Relaxed point defects in ZnSnO3 (R3c)

Each is one defect in a periodic cell, named by the atoms that it adds and removes. Nearby atoms may have rearranged, and its site needn't be the most stable one. Unless it was free, the lattice is the bulk crystal's, which may come from another functional.

One interstitial Sn atom (O48Sn17Zn16, charge +3, atomic moments summing to 0.8 μB), loosely relaxed in r2SCAN+rVV10:
81
Lattice="-5.2596 -9.1098 0 -10.5191 0 0 -5.2596 -3.0366 -9.3084" pbc="T T T"
Sn -15.755 -12.102 -9.203
Sn -18.379 -7.633 -9.204
Sn -13.2 -7.598 -9.205
O -11.241 -10.634 -8.279
O -16.511 -10.498 -8.273
O -14.214 -9.055 -8.274
O -16.61 -7.785 -8.274
O -11.361 -7.765 -8.318
O -8.64 -5.964 -8.315
O -11.555 -4.502 -8.315
O -6.214 -4.423 -8.276
O -14.099 -3.173 -8.28
O -8.932 -9.109 -8.247
O -13.939 -5.931 -8.248
O -8.68 -3.185 -8.249
Zn -18.351 -10.64 -7.71
Zn -13.165 -10.573 -7.708
Zn -15.814 -6.12 -7.707
Zn -10.522 -6.078 -7.596
Zn -5.253 -3.038 -7.153
Sn -15.778 -9.111 -6.903
Sn -10.526 -9.056 -6.926
Sn -13.095 -4.577 -6.926
Sn -7.933 -4.592 -6.928
O -14.744 -10.612 -5.98
O -17.594 -9.255 -5.975
O -12.313 -9.345 -5.991
O -14.995 -7.462 -5.978
O -9.753 -7.454 -5.977
O -12.095 -6.047 -5.978
O -6.79 -5.994 -5.993
O -9.703 -4.72 -5.977
O -12.453 -2.884 -5.989
O -9.635 -10.659 -5.848
O -14.929 -4.548 -5.847
O -6.994 -3.016 -5.847
Zn -13.11 -7.615 -5.332
Zn -7.885 -7.549 -5.335
Zn -10.554 -3.056 -5.335
Sn -5.26 -3.04 -4.681
Sn -18.345 -10.57 -4.582
Sn -15.758 -6.159 -4.581
Sn -10.518 -6.075 -4.581
Sn -7.973 -1.495 -4.583
O -8.69 -8.996 -3.663
O -13.9 -8.945 -3.679
O -11.547 -7.57 -3.662
O -6.346 -7.569 -3.68
O -13.959 -6.202 -3.665
O -8.709 -6.219 -3.663
O -11.3 -4.438 -3.664
O -8.907 -3.03 -3.663
O -11.311 -1.713 -3.68
O -5.942 -4.506 -3.461
O -3.651 -2.895 -3.458
O -6.186 -1.717 -3.462
Zn -15.778 -9.111 -3.234
Zn -10.516 -9.09 -2.919
Zn -13.131 -4.57 -2.921
Zn -7.909 -4.565 -2.92
Sn -13.115 -7.567 -2.297
Sn -7.929 -7.577 -2.298
Sn -10.514 -3.08 -2.298
Sn -5.259 -3.036 -1.846
O -6.923 -9.121 -1.437
O -14.954 -7.663 -1.434
O -9.681 -1.438 -1.432
O -12.123 -9.028 -1.27
O -9.686 -7.752 -1.303
O -12.389 -5.954 -1.304
O -7.159 -5.987 -1.272
O -9.483 -4.517 -1.307
O -12.272 -3.206 -1.269
O -4.17 -4.563 -1.242
O -7.125 -3.216 -1.241
O -4.481 -1.331 -1.239
Zn -10.52 -6.074 -0.673
Zn -5.292 -6.068 -0.648
Zn -7.869 -1.492 -0.646
Zn -2.616 -1.55 -0.646
Sn -15.78 -9.11 -0.333

O in place of one Zn atom (O49Sn16Zn15, charge +2), loosely relaxed in r2SCAN+rVV10:
80
Lattice="-5.2596 -9.1098 0 -10.5191 0 0 -5.2596 -3.0366 -9.3084" pbc="T T T"
Sn -13.166 -7.575 -9.302
Sn -7.9 -7.601 -9.254
Sn -10.507 -3.048 -9.307
Sn -5.271 -3.033 -9.268
O -16.479 -10.498 -8.352
O -11.368 -7.667 -8.387
O -11.306 -10.498 -8.316
O -14.165 -9.052 -8.296
O -16.621 -7.747 -8.302
O -8.654 -5.981 -8.305
O -13.911 -5.937 -8.328
O -11.577 -4.457 -8.316
O -6.307 -4.525 -8.339
O -8.723 -3.236 -8.347
O -14.013 -3.149 -8.266
O -8.931 -9.09 -8.247
Zn -18.327 -10.629 -7.775
Zn -13.193 -10.651 -7.662
Zn -10.532 -6.005 -7.693
Zn -15.771 -6.066 -7.639
Sn -10.629 -9.006 -7.07
Sn -7.874 -4.583 -6.961
Sn -13.148 -4.54 -6.953
Sn -15.784 -9.096 -6.948
O -14.994 -4.72 -6.079
O -7.195 -2.829 -6.119
O -14.738 -10.58 -6
O -17.634 -9.338 -6.019
O -12.287 -9.239 -5.962
O -9.784 -7.545 -5.975
O -15.048 -7.447 -5.987
O -12.119 -6.016 -6.003
O -6.865 -6.028 -5.978
O -9.673 -4.738 -6.009
O -12.398 -2.913 -5.967
O -9.707 -10.912 -5.945
O -5.094 -2.729 -5.365
Zn -13.178 -7.565 -5.307
Zn -7.898 -7.609 -5.348
Zn -10.476 -3.066 -5.316
Sn -10.529 -6.086 -4.634
Sn -5.285 -6.024 -4.606
Sn -7.868 -1.515 -4.62
Sn -13.022 -1.563 -4.535
O -8.652 -9.059 -3.715
O -13.894 -8.992 -3.68
O -6.298 -7.563 -3.69
O -11.559 -7.537 -3.651
O -8.737 -6.279 -3.688
O -13.994 -6.223 -3.674
O -11.254 -4.437 -3.666
O -8.897 -2.997 -3.682
O -6.043 -4.496 -3.567
O -3.567 -2.997 -3.583
O -11.25 -1.677 -3.647
O -6.093 -1.647 -3.64
Zn -15.748 -9.084 -2.973
Zn -10.507 -9.089 -2.988
Zn -7.92 -4.591 -3.014
Zn -13.108 -4.585 -2.932
Sn -13.152 -7.591 -2.307
Sn -7.879 -7.611 -2.325
Sn -5.264 -3.064 -2.329
Sn -10.491 -3.036 -2.275
O -9.673 -7.781 -1.375
O -6.849 -9.067 -1.349
O -12.122 -9.048 -1.328
O -14.936 -7.752 -1.331
O -12.408 -5.962 -1.321
O -7.172 -5.982 -1.329
O -9.485 -4.526 -1.344
O -4.211 -4.506 -1.318
O -12.293 -3.205 -1.324
O -7.056 -3.181 -1.346
O -9.751 -1.398 -1.313
O -4.514 -1.431 -1.348
Zn -5.288 -6.064 -0.824
Zn -10.515 -6.096 -0.711
Zn -7.882 -1.514 -0.686
Zn -2.631 -1.524 -0.673

O in place of one Zn atom (O49Sn16Zn15, charge -2), loosely relaxed in r2SCAN+rVV10:
80
Lattice="-5.2596 -9.1098 0 -10.5191 0 0 -5.2596 -3.0366 -9.3084" pbc="T T T"
Sn -13.151 -7.604 -9.271
Sn -7.895 -7.578 -9.272
Sn -10.525 -3.063 -9.279
Sn -5.264 -3.034 -9.271
O -11.362 -10.441 -8.495
O -13.935 -3.281 -8.45
O -16.534 -10.531 -8.303
O -14.204 -9.072 -8.303
O -8.916 -9.045 -8.316
O -16.634 -7.754 -8.281
O -11.367 -7.74 -8.309
O -13.895 -5.995 -8.323
O -8.633 -5.956 -8.293
O -11.545 -4.496 -8.257
O -6.303 -4.51 -8.336
O -8.745 -3.225 -8.338
Zn -18.405 -10.661 -7.73
Zn -10.513 -6.073 -7.667
Zn -13.164 -10.664 -7.649
Zn -15.762 -6.059 -7.641
Sn -10.545 -9.144 -7.01
Sn -15.81 -9.125 -6.928
Sn -13.194 -4.549 -6.941
Sn -7.862 -4.538 -6.929
O -9.612 -11.046 -6.65
O -14.953 -4.845 -6.072
O -7.219 -2.863 -6.078
O -17.618 -9.321 -5.971
O -12.314 -9.261 -6.014
O -9.782 -7.485 -6.021
O -12.134 -6.027 -5.97
O -6.901 -6.04 -5.959
O -9.677 -4.723 -5.981
O -14.782 -10.56 -5.947
O -15.066 -7.535 -5.938
O -12.412 -2.943 -5.944
O -9.692 -10.251 -5.384
Zn -13.182 -7.605 -5.356
Zn -7.913 -7.628 -5.321
Zn -10.509 -3.043 -5.34
Sn -7.819 -1.567 -4.652
Sn -10.525 -6.088 -4.647
Sn -5.268 -6.006 -4.647
Sn -13.138 -1.574 -4.549
O -13.873 -9.023 -3.68
O -6.28 -7.521 -3.652
O -13.994 -6.256 -3.658
O -8.756 -6.267 -3.654
O -8.921 -3.007 -3.663
O -8.591 -9.006 -3.576
O -11.533 -7.546 -3.646
O -11.257 -4.464 -3.644
O -11.332 -1.689 -3.646
O -6.05 -4.524 -3.547
O -3.556 -3.005 -3.504
O -6.241 -1.61 -3.43
Zn -15.752 -9.096 -3.05
Zn -10.489 -9.112 -3.004
Zn -13.124 -4.609 -2.984
Zn -7.916 -4.583 -3.003
Sn -5.266 -3.048 -2.37
Sn -13.144 -7.613 -2.315
Sn -7.871 -7.597 -2.278
Sn -10.502 -3.042 -2.292
O -9.763 -1.406 -1.353
O -6.84 -9.083 -1.343
O -12.124 -9.019 -1.279
O -14.928 -7.759 -1.35
O -9.67 -7.757 -1.312
O -12.4 -5.966 -1.33
O -7.168 -5.956 -1.336
O -9.494 -4.52 -1.323
O -4.234 -4.496 -1.305
O -12.259 -3.2 -1.282
O -7.027 -3.217 -1.291
O -4.515 -1.434 -1.311
Zn -10.523 -6.086 -0.664
Zn -5.273 -6.069 -0.747
Zn -7.878 -1.536 -0.724
Zn -2.639 -1.526 -0.679

O in place of one Zn atom (O49Sn16Zn15, charge +1, atomic moments summing to 0.9 μB), loosely relaxed in r2SCAN+rVV10:
80
Lattice="-5.2596 -9.1098 0 -10.5191 0 0 -5.2596 -3.0366 -9.3084" pbc="T T T"
Sn -7.903 -7.594 -9.271
Sn -5.265 -3.038 -9.263
O -11.373 -7.675 -8.376
O -8.724 -3.239 -8.35
O -16.479 -10.509 -8.341
O -11.291 -10.495 -8.332
O -8.925 -9.077 -8.252
O -14.177 -9.046 -8.293
O -16.623 -7.749 -8.288
O -8.646 -5.985 -8.297
O -13.917 -5.946 -8.337
O -11.569 -4.475 -8.328
O -6.289 -4.533 -8.32
O -14.006 -3.162 -8.261
Zn -18.332 -10.625 -7.765
Zn -13.184 -10.657 -7.677
Zn -10.522 -6.019 -7.694
Zn -15.777 -6.093 -7.622
Sn -10.624 -9.011 -7.065
Sn -7.873 -4.579 -6.963
Sn -13.123 -4.55 -6.97
Sn -15.786 -9.119 -6.938
O -14.963 -4.862 -6.115
O -7.252 -2.848 -6.089
O -14.759 -10.56 -5.959
O -17.636 -9.352 -6.013
O -12.299 -9.24 -5.97
O -15.057 -7.469 -5.974
O -9.785 -7.535 -5.975
O -12.114 -6.022 -5.999
O -6.863 -6.045 -5.981
O -9.675 -4.739 -6.011
O -12.406 -2.924 -5.972
O -9.664 -10.707 -5.937
O -5.118 -2.618 -5.555
Zn -13.17 -7.579 -5.31
Zn -7.901 -7.624 -5.349
Zn -10.476 -3.057 -5.319
Sn -10.52 -6.082 -4.635
Sn -5.296 -6.05 -4.585
Sn -7.857 -1.52 -4.61
Sn -13.049 -1.571 -4.53
O -13.89 -8.985 -3.67
O -8.645 -9.041 -3.702
O -6.303 -7.573 -3.678
O -8.728 -6.27 -3.686
O -13.999 -6.233 -3.671
O -11.247 -4.44 -3.664
O -8.907 -2.995 -3.664
O -11.558 -7.518 -3.643
O -6.044 -4.496 -3.595
O -3.557 -2.981 -3.569
O -11.274 -1.678 -3.635
O -6.139 -1.617 -3.576
Zn -15.744 -9.094 -2.979
Zn -10.514 -9.083 -3.001
Zn -13.111 -4.582 -2.981
Zn -7.911 -4.58 -3.018
Sn -5.252 -3.043 -2.376
Sn -13.15 -7.587 -2.298
Sn -7.888 -7.614 -2.316
Sn -10.492 -3.039 -2.275
O -9.68 -7.763 -1.366
O -6.846 -9.069 -1.341
O -12.134 -9.035 -1.295
O -14.939 -7.752 -1.328
O -12.409 -5.964 -1.311
O -7.167 -5.99 -1.328
O -9.486 -4.531 -1.342
O -4.222 -4.499 -1.325
O -12.267 -3.212 -1.298
O -7.045 -3.204 -1.348
O -9.748 -1.4 -1.308
O -4.508 -1.428 -1.342
Zn -5.282 -6.057 -0.805
Zn -10.523 -6.087 -0.689
Zn -7.872 -1.529 -0.712
Zn -2.627 -1.535 -0.702
Sn -7.907 -4.554 0.001
Sn -5.237 -0.015 -0.005

O in place of one Zn atom (O49Sn16Zn15, charge -1, atomic moments summing to 0.9 μB), loosely relaxed in r2SCAN+rVV10:
80
Lattice="-5.2596 -9.1098 0 -10.5191 0 0 -5.2596 -3.0366 -9.3084" pbc="T T T"
Sn -13.151 -7.59 -9.301
Sn -7.89 -7.578 -9.269
Sn -10.511 -3.05 -9.3
Sn -5.258 -3.02 -9.247
O -11.29 -10.458 -8.362
O -13.883 -5.951 -8.374
O -16.486 -10.504 -8.331
O -14.164 -9.057 -8.293
O -8.909 -9.057 -8.289
O -16.626 -7.746 -8.277
O -11.36 -7.678 -8.343
O -8.638 -5.968 -8.284
O -11.569 -4.467 -8.294
O -6.305 -4.499 -8.328
O -13.991 -3.153 -8.283
O -8.74 -3.222 -8.35
Zn -18.341 -10.612 -7.725
Zn -15.751 -6.056 -7.666
Zn -10.517 -6.007 -7.684
Zn -13.159 -10.667 -7.638
Sn -10.58 -9.031 -7.042
Sn -15.781 -9.11 -6.933
Sn -13.171 -4.555 -6.949
Sn -7.872 -4.545 -6.938
O -14.925 -4.911 -6.102
O -7.299 -2.869 -6.05
O -17.62 -9.327 -6.003
O -12.287 -9.243 -5.978
O -9.768 -7.512 -5.97
O -12.113 -6.031 -5.986
O -6.895 -6.028 -5.96
O -9.694 -4.73 -6
O -12.415 -2.92 -5.974
O -4.964 -2.595 -6.003
O -14.786 -10.547 -5.936
O -9.539 -10.487 -5.908
O -15.051 -7.542 -5.922
Zn -13.174 -7.588 -5.326
Zn -7.883 -7.615 -5.341
Zn -10.5 -3.039 -5.337
Sn -10.521 -6.073 -4.636
Sn -5.264 -6.017 -4.649
Sn -13.105 -1.566 -4.56
Sn -7.841 -1.544 -4.633
O -8.624 -9.018 -3.666
O -6.289 -7.534 -3.668
O -8.747 -6.251 -3.654
O -11.256 -4.438 -3.654
O -13.871 -9.019 -3.645
O -11.546 -7.521 -3.638
O -13.995 -6.243 -3.648
O -6.031 -4.53 -3.55
O -8.92 -2.987 -3.643
O -11.321 -1.671 -3.632
O -3.545 -2.974 -3.528
O -6.155 -1.599 -3.54
Zn -15.748 -9.086 -3.021
Zn -10.499 -9.083 -3.012
Zn -13.12 -4.591 -2.988
Zn -7.902 -4.566 -3.023
Sn -5.255 -3.037 -2.391
Sn -13.148 -7.596 -2.298
Sn -7.874 -7.598 -2.307
Sn -10.497 -3.026 -2.28
O -9.674 -7.761 -1.356
O -6.841 -9.055 -1.334
O -12.141 -9.022 -1.272
O -14.93 -7.749 -1.326
O -12.396 -5.959 -1.319
O -7.156 -5.984 -1.312
O -9.492 -4.521 -1.332
O -4.217 -4.482 -1.314
O -12.257 -3.192 -1.279
O -7.028 -3.211 -1.344
O -9.754 -1.392 -1.309
O -4.51 -1.428 -1.325
Zn -5.261 -6.055 -0.792
Zn -10.515 -6.086 -0.67
Zn -7.867 -1.539 -0.724
Zn -2.63 -1.516 -0.692

O in place of one Sn atom (O49Sn15Zn16, charge +2, atomic moments summing to 3.5 μB), loosely relaxed in r2SCAN+rVV10:
80
Lattice="-5.2596 -9.1098 0 -10.5191 0 0 -5.2596 -3.0366 -9.3084" pbc="T T T"
Sn -13.146 -7.589 -9.281
Sn -7.893 -7.578 -9.295
O -9.002 -9.1 -8.384
O -13.638 -3.227 -8.411
O -8.729 -3.23 -8.353
O -11.373 -11.042 -8.339
O -16.513 -10.5 -8.338
O -14.193 -9.051 -8.314
O -11.344 -7.846 -8.332
O -16.634 -7.718 -8.312
O -13.902 -5.955 -8.315
O -8.61 -5.933 -8.314
O -11.531 -4.496 -8.312
O -6.252 -4.265 -8.337
O -5.448 -3.105 -8.335
Zn -18.393 -10.584 -7.71
Zn -10.523 -6.098 -7.697
Zn -13.302 -10.645 -7.586
Zn -15.735 -6.089 -7.608
Sn -15.798 -9.089 -6.955
Sn -10.468 -9.045 -6.887
Sn -13.106 -4.587 -6.905
Sn -7.982 -4.547 -6.892
O -9.491 -10.608 -6.071
O -12.31 -9.332 -6.072
O -14.751 -10.571 -6.007
O -17.606 -9.273 -6.049
O -15.024 -7.465 -6.008
O -9.714 -7.411 -6.023
O -12.075 -6.086 -6.039
O -6.813 -5.989 -6.048
O -14.944 -4.701 -6.036
O -9.754 -4.694 -5.996
O -7.166 -2.939 -5.985
O -12.388 -2.934 -5.926
Zn -13.152 -7.619 -5.354
Zn -7.845 -7.569 -5.362
Zn -10.528 -3.004 -5.311
Zn -5.274 -3.039 -5.316
Sn -7.892 -10.597 -4.632
Sn -15.75 -6.078 -4.616
Sn -10.525 -6.059 -4.622
Sn -7.921 -1.525 -4.603
O -8.692 -8.95 -3.762
O -13.956 -8.994 -3.67
O -11.56 -7.57 -3.734
O -6.255 -7.579 -3.66
O -13.932 -6.214 -3.738
O -8.698 -6.198 -3.712
O -6.004 -4.461 -3.656
O -11.303 -4.442 -3.652
O -8.96 -3.022 -3.721
O -3.68 -2.954 -3.678
O -6.114 -1.698 -3.699
O -11.349 -1.586 -3.619
Zn -10.525 -9.133 -3.026
Zn -13.182 -4.529 -3.019
Zn -7.882 -4.524 -2.995
Zn -15.766 -9.097 -2.636
Sn -7.923 -7.563 -2.356
Sn -13.116 -7.564 -2.337
Sn -10.525 -3.063 -2.309
Sn -5.266 -3.025 -2.304
O -6.895 -9.04 -1.455
O -12.083 -9.066 -1.403
O -14.896 -7.744 -1.427
O -9.682 -7.737 -1.36
O -9.463 -4.52 -1.354
O -4.21 -4.496 -1.36
O -9.771 -1.43 -1.415
O -4.497 -1.394 -1.367
O -7.114 -6.003 -1.29
O -12.387 -5.94 -1.34
O -12.294 -3.151 -1.293
O -7.058 -3.183 -1.338
Zn -5.209 -6.125 -0.795
Zn -7.97 -1.471 -0.75
Zn -2.604 -1.44 -0.751
Zn -10.513 -6.07 -0.685
Sn -10.528 -9.107 -0.011

O in place of one Sn atom (O49Sn15Zn16, charge +4), loosely relaxed in r2SCAN+rVV10:
80
Lattice="-5.2596 -9.1098 0 -10.5191 0 0 -5.2596 -3.0366 -9.3084" pbc="T T T"
Sn -13.145 -7.605 -9.289
Sn -7.88 -7.586 -9.282
Sn -10.532 -3.053 -9.275
O -5.533 -3.054 -8.754
O -16.535 -10.496 -8.358
O -8.995 -9.107 -8.378
O -11.326 -7.878 -8.356
O -13.901 -5.928 -8.372
O -13.782 -3.219 -8.357
O -8.688 -3.22 -8.354
O -11.28 -11.01 -8.271
O -14.182 -9.076 -8.326
O -16.598 -7.723 -8.332
O -8.572 -5.884 -8.346
O -11.517 -4.544 -8.31
O -6.164 -4.2 -8.308
Zn -18.414 -10.628 -7.659
Zn -10.502 -6.119 -7.695
Zn -13.244 -10.642 -7.574
Zn -15.717 -6.089 -7.578
Sn -15.785 -9.099 -6.945
Sn -10.449 -9.041 -6.858
Sn -13.101 -4.564 -6.911
Sn -7.989 -4.532 -6.858
O -9.473 -10.627 -6.075
O -17.63 -9.287 -6.078
O -12.294 -9.322 -6.072
O -6.81 -5.997 -6.078
O -14.959 -4.717 -6.059
O -14.731 -10.579 -6.015
O -15.016 -7.455 -6.023
O -9.698 -7.375 -6.044
O -12.096 -6.097 -6.037
O -9.78 -4.677 -5.987
O -7.16 -2.925 -5.973
O -12.374 -2.912 -5.949
Zn -13.154 -7.627 -5.312
Zn -7.84 -7.572 -5.308
Zn -5.273 -3.045 -5.313
Zn -10.528 -2.991 -5.247
Sn -7.887 -10.606 -4.61
Sn -15.753 -6.087 -4.606
Sn -10.535 -6.06 -4.606
Sn -7.91 -1.517 -4.588
O -8.715 -8.945 -3.782
O -13.943 -8.953 -3.723
O -11.557 -7.569 -3.701
O -6.301 -7.597 -3.721
O -13.919 -6.202 -3.745
O -8.693 -6.211 -3.709
O -11.301 -4.419 -3.656
O -6.003 -4.439 -3.676
O -8.952 -3.043 -3.731
O -3.675 -2.963 -3.668
O -6.084 -1.675 -3.693
O -11.295 -1.602 -3.679
Zn -13.173 -4.527 -2.996
Zn -7.875 -4.538 -2.994
Zn -10.534 -9.121 -2.949
Zn -15.787 -9.115 -2.632
Sn -13.138 -7.573 -2.321
Sn -7.918 -7.577 -2.331
Sn -10.501 -3.064 -2.281
Sn -5.272 -3.024 -2.284
O -6.941 -9.12 -1.511
O -14.99 -7.696 -1.529
O -9.701 -1.407 -1.503
O -12.123 -9.091 -1.364
O -9.733 -7.766 -1.393
O -9.463 -4.563 -1.365
O -4.503 -1.384 -1.353
O -7.101 -6.003 -1.311
O -12.398 -5.943 -1.345
O -4.216 -4.491 -1.334
O -12.285 -3.158 -1.304
O -7.096 -3.165 -1.348
Zn -10.532 -6.083 -0.658
Zn -5.212 -6.116 -0.695
Zn -2.626 -1.476 -0.693
Zn -8.012 -1.433 -0.572

O in place of one Sn atom (O49Sn15Zn16, charge -2), loosely relaxed in r2SCAN+rVV10:
80
Lattice="-5.2596 -9.1098 0 -10.5191 0 0 -5.2596 -3.0366 -9.3084" pbc="T T T"
Sn -13.125 -7.583 -9.304
O -16.536 -10.542 -8.328
O -11.18 -10.433 -8.301
O -14.135 -9.078 -8.321
O -8.887 -9.036 -8.286
O -16.616 -7.787 -8.349
O -11.373 -7.723 -8.279
O -13.891 -5.952 -8.316
O -8.69 -6.013 -8.282
O -6.377 -4.64 -8.328
O -11.64 -4.44 -8.328
O -8.749 -3.2 -8.303
O -14.171 -3.143 -8.297
O -5.096 -3.002 -8.26
Zn -13.058 -10.675 -7.728
Zn -15.778 -6.08 -7.74
Zn -10.56 -6.019 -7.7
Zn -18.393 -10.584 -7.622
Sn -15.75 -9.12 -6.98
Sn -7.888 -4.577 -6.963
Sn -10.484 -9.064 -6.927
Sn -13.171 -4.584 -6.919
O -15.024 -7.459 -6.051
O -14.732 -10.583 -6.023
O -9.454 -10.56 -5.976
O -17.541 -9.293 -6.016
O -12.277 -9.267 -5.976
O -9.727 -7.465 -5.963
O -12.095 -6.04 -6.012
O -14.952 -4.714 -5.989
O -9.703 -4.711 -6.031
O -12.417 -2.928 -6.015
O -7.141 -2.912 -6.016
O -6.875 -6.021 -5.942
Zn -10.523 -3.015 -5.355
Zn -5.268 -3.018 -5.383
Zn -13.166 -7.611 -5.349
Zn -7.843 -7.617 -5.327
Sn -15.776 -6.098 -4.622
Sn -10.5 -6.067 -4.644
Sn -7.904 -1.516 -4.632
Sn -2.605 -1.503 -4.596
O -13.927 -6.209 -3.774
O -8.916 -3.051 -3.754
O -13.898 -8.995 -3.704
O -8.684 -8.97 -3.733
O -6.292 -7.553 -3.691
O -11.52 -7.537 -3.679
O -11.278 -4.454 -3.694
O -5.984 -4.439 -3.668
O -3.658 -2.981 -3.666
O -11.34 -1.69 -3.695
O -6.101 -1.701 -3.664
O -8.741 -6.201 -3.649
Zn -10.523 -9.13 -3.036
Zn -13.15 -4.55 -3.012
Zn -7.848 -4.544 -3.023
Zn -15.768 -9.113 -2.534
Sn -13.12 -7.579 -2.35
Sn -7.901 -7.571 -2.329
Sn -10.509 -3.062 -2.336
Sn -5.235 -3.042 -2.281
O -12.097 -9.07 -1.356
O -6.921 -8.984 -1.412
O -14.832 -7.713 -1.436
O -9.706 -7.739 -1.362
O -12.377 -5.933 -1.377
O -12.323 -3.215 -1.369
O -9.751 -1.511 -1.423
O -7.12 -5.941 -1.342
O -4.26 -4.554 -1.33
O -9.466 -4.525 -1.343
O -7.037 -3.165 -1.331
O -4.443 -1.433 -1.311
Zn -5.256 -6.277 -0.673
Zn -10.526 -6.064 -0.711
Zn -8.003 -1.456 -0.739
Zn -2.403 -1.427 -0.655
Sn -2.649 -4.544 -0.004
Sn -5.239 -0.012 -0.014

O in place of one Sn atom (O49Sn15Zn16, charge -4), loosely relaxed in r2SCAN+rVV10:
80
Lattice="-5.2596 -9.1098 0 -10.5191 0 0 -5.2596 -3.0366 -9.3084" pbc="T T T"
Sn -13.137 -7.604 -9.292
Sn -10.55 -3.101 -9.284
O -13.446 -3.509 -8.545
O -19.834 -11.689 -8.417
O -16.551 -10.539 -8.315
O -14.224 -9.055 -8.323
O -8.96 -8.95 -8.265
O -16.657 -7.76 -8.314
O -8.633 -5.993 -8.254
O -8.791 -3.211 -8.283
O -11.347 -10.405 -8.155
O -11.415 -7.729 -8.241
O -13.9 -6.104 -8.221
O -11.389 -4.579 -8.188
O -6.373 -4.487 -8.174
Zn -15.804 -6.029 -7.786
Zn -13.195 -10.65 -7.749
Zn -10.461 -6.157 -7.677
Zn -18.429 -10.522 -7.632
Sn -15.796 -9.103 -6.955
Zn -5.379 -3.029 -7.045
Sn -10.557 -9.062 -6.875
Sn -13.077 -4.675 -6.927
Sn -7.949 -4.567 -6.902
O -14.948 -4.685 -6.109
O -14.729 -10.555 -6.016
O -17.591 -9.325 -6.021
O -15.097 -7.467 -5.992
O -9.734 -7.438 -5.956
O -12.442 -2.967 -5.984
O -7.155 -2.908 -6.02
O -9.547 -10.551 -5.947
O -12.303 -9.195 -5.862
O -12.094 -6.095 -5.931
O -6.938 -6.012 -5.901
O -9.7 -4.678 -5.902
Zn -13.254 -7.599 -5.311
Zn -7.845 -7.647 -5.286
Zn -10.555 -2.96 -5.342
Sn -5.289 -5.991 -4.653
Sn -10.515 -6.067 -4.6
Sn -2.722 -1.572 -4.624
Sn -7.837 -1.543 -4.632
O -13.95 -6.197 -3.809
O -13.906 -9.034 -3.671
O -8.698 -8.979 -3.728
O -6.329 -7.517 -3.717
O -8.925 -3.02 -3.72
O -11.4 -1.702 -3.728
O -11.514 -7.514 -3.611
O -8.774 -6.21 -3.589
O -11.306 -4.471 -3.63
O -6.041 -4.5 -3.546
O -3.602 -2.999 -3.537
O -6.167 -1.651 -3.511
Zn -10.522 -9.118 -2.973
Zn -13.175 -4.585 -2.975
Zn -7.898 -4.542 -2.986
Zn -15.799 -9.101 -2.628
Sn -13.147 -7.578 -2.353
Sn -7.899 -7.588 -2.311
Sn -10.55 -3.044 -2.34
Sn -5.243 -3.049 -2.313
O -14.92 -7.632 -1.577
O -12.069 -9.043 -1.391
O -6.91 -9.007 -1.421
O -9.812 -1.485 -1.426
O -9.69 -7.76 -1.308
O -7.144 -5.989 -1.271
O -12.394 -5.942 -1.347
O -9.489 -4.517 -1.347
O -4.269 -4.545 -1.307
O -12.287 -3.177 -1.269
O -7.05 -3.177 -1.303
O -4.451 -1.444 -1.288
Zn -8.001 -1.485 -0.95
Zn -10.526 -6.083 -0.683
Zn -2.408 -1.396 -0.565
Zn -5.299 -6.384 -0.509
Sn -2.673 -4.533 0

O in place of one Sn atom (O49Sn15Zn16, charge +1, atomic moments summing to 0.9 μB), loosely relaxed in r2SCAN+rVV10:
80
Lattice="-5.2596 -9.1098 0 -10.5191 0 0 -5.2596 -3.0366 -9.3084" pbc="T T T"
Sn -13.139 -7.583 -9.295
Sn -7.884 -7.587 -9.301
Sn -10.534 -3.037 -9.294
O -5.562 -3.049 -8.764
O -8.988 -9.097 -8.385
O -16.539 -10.511 -8.327
O -14.184 -9.054 -8.325
O -11.333 -7.848 -8.333
O -16.625 -7.715 -8.32
O -13.9 -5.96 -8.33
O -8.579 -5.911 -8.329
O -11.499 -4.512 -8.284
O -6.186 -4.215 -8.297
O -13.843 -3.253 -8.341
O -8.73 -3.215 -8.314
O -11.295 -10.993 -8.23
Zn -18.438 -10.655 -7.762
Zn -10.508 -6.103 -7.689
Zn -13.251 -10.638 -7.604
Zn -15.722 -6.087 -7.593
Sn -15.803 -9.102 -6.964
Sn -10.443 -9.05 -6.891
Sn -13.11 -4.56 -6.929
Sn -7.978 -4.532 -6.882
O -12.278 -9.336 -6.088
O -6.81 -5.977 -6.056
O -14.726 -10.563 -6.029
O -9.479 -10.595 -6.042
O -17.602 -9.258 -6.039
O -15.029 -7.466 -6.022
O -9.699 -7.404 -6.029
O -12.094 -6.075 -6.025
O -14.944 -4.716 -6.025
O -9.741 -4.703 -5.975
O -12.382 -2.933 -5.931
O -7.161 -2.947 -5.949
Zn -13.15 -7.636 -5.37
Zn -7.826 -7.564 -5.314
Zn -10.514 -2.993 -5.322
Zn -5.264 -3.038 -5.329
Sn -7.869 -10.603 -4.631
Sn -15.744 -6.085 -4.607
Sn -10.526 -6.065 -4.62
Sn -7.909 -1.516 -4.6
O -13.905 -8.972 -3.726
O -8.677 -8.969 -3.73
O -11.526 -7.57 -3.705
O -6.268 -7.572 -3.671
O -13.925 -6.204 -3.735
O -8.7 -6.22 -3.694
O -11.302 -4.448 -3.658
O -8.953 -3.031 -3.735
O -3.678 -2.95 -3.666
O -6.103 -1.692 -3.686
O -11.328 -1.609 -3.656
O -6.004 -4.466 -3.647
Zn -10.516 -9.139 -2.994
Zn -13.178 -4.524 -3.023
Zn -7.883 -4.531 -3.006
Zn -15.797 -9.106 -2.624
Sn -13.126 -7.586 -2.354
Sn -7.914 -7.577 -2.315
Sn -10.522 -3.061 -2.329
Sn -5.284 -3.026 -2.292
O -14.919 -7.743 -1.471
O -9.772 -1.42 -1.47
O -12.107 -9.058 -1.362
O -6.951 -9.075 -1.43
O -9.701 -7.746 -1.35
O -9.469 -4.523 -1.363
O -12.396 -5.959 -1.342
O -7.111 -5.997 -1.29
O -4.222 -4.485 -1.338
O -12.286 -3.173 -1.309
O -7.071 -3.153 -1.321
O -4.508 -1.401 -1.342
Zn -5.204 -6.139 -0.776
Zn -10.521 -6.071 -0.693
Zn -2.623 -1.479 -0.745
Zn -8.034 -1.403 -0.637
